Relaxed point defects in ScHf6N8 (Fm-3m)

Each is one defect in a periodic cell, named by the atoms that it adds and removes. Nearby atoms may have rearranged, and its site needn't be the most stable one. Unless it was free, the lattice is the bulk crystal's, which may come from another functional.

One interstitial Ar atom (ArHf30N40Sc5), relaxed in r2SCAN with the lattice free:
76
Lattice="-9.0176 0 0 -13.5264 4.5038 9.0076 13.5264 9.0077 -4.5038" pbc="T T T"
Sc 4.494 9.021 -4.457
N 4.494 9.019 -2.283
Hf 2.25 4.523 -2.238
N 4.494 4.522 -2.191
Hf 6.738 4.523 -2.238
Hf -0.015 6.77 -2.237
N 2.24 6.771 -2.237
Hf 4.494 6.771 -2.237
N 6.748 6.771 -2.237
Hf 2.25 9.018 -2.236
Hf 6.738 9.018 -2.236
N 9.003 9.012 -2.173
N -6.838 0.017 0.03
N -2.209 0.017 0.03
N -0.015 2.207 0.024
Hf -6.778 2.267 0.015
N -4.524 2.326 0.006
Hf -2.269 2.267 0.015
Sc -4.524 4.52 -0.017
N -2.329 4.516 0
N 2.299 4.516 0
N -4.524 6.706 0.004
Hf -2.259 6.77 0.01
N -0.015 6.817 0.011
Hf 2.229 6.77 0.01
N -2.209 9.007 0.017
Sc -0.015 8.99 0.013
N 2.18 9.007 0.017
N -0.015 11.049 0.015
Hf 2.279 11.241 0.017
Hf 6.708 11.241 0.017
N -4.523 4.518 2.041
Hf -4.524 2.231 2.235
Hf -6.818 4.516 2.233
Hf -2.23 4.516 2.233
Hf -4.524 6.802 2.231
N -0.015 9.014 2.207
N -11.295 2.262 2.267
Hf -9.032 2.258 2.261
N -6.77 2.262 2.267
N -9.032 4.517 2.314
N -6.77 6.77 2.262
N -2.278 6.771 2.262
Hf -0.015 6.776 2.258
Hf -6.778 9.022 2.267
N -4.524 9.031 2.326
Hf -2.269 9.022 2.267
Hf -0.015 11.242 2.302
Hf -4.524 11.269 2.276
N -2.261 11.274 2.271
N 2.231 11.274 2.271
N -9.032 2.314 4.521
Ar -13.542 4.518 4.518
N -11.09 4.519 4.519
Sc -9.033 4.519 4.519
N -6.976 4.519 4.519
N -9.032 6.724 4.517
Hf -11.247 6.804 4.516
Hf -6.818 6.804 4.516
N -4.523 6.996 4.518
N -11.347 9.038 4.516
N -6.718 9.038 4.516
Sc -4.524 9.054 4.52
N -4.524 11.228 4.522
N -9.032 11.339 4.529
Hf -6.768 11.275 4.523
Hf -2.28 11.275 4.523
N -18.05 4.521 6.724
N -13.541 9.033 6.706
Hf -15.836 4.521 6.804
Hf -11.247 4.521 6.804
N -15.787 6.775 6.77
Hf -13.541 6.806 6.802
N -11.295 6.775 6.771
Hf -9.032 6.78 6.776
N -13.541 4.519 6.996
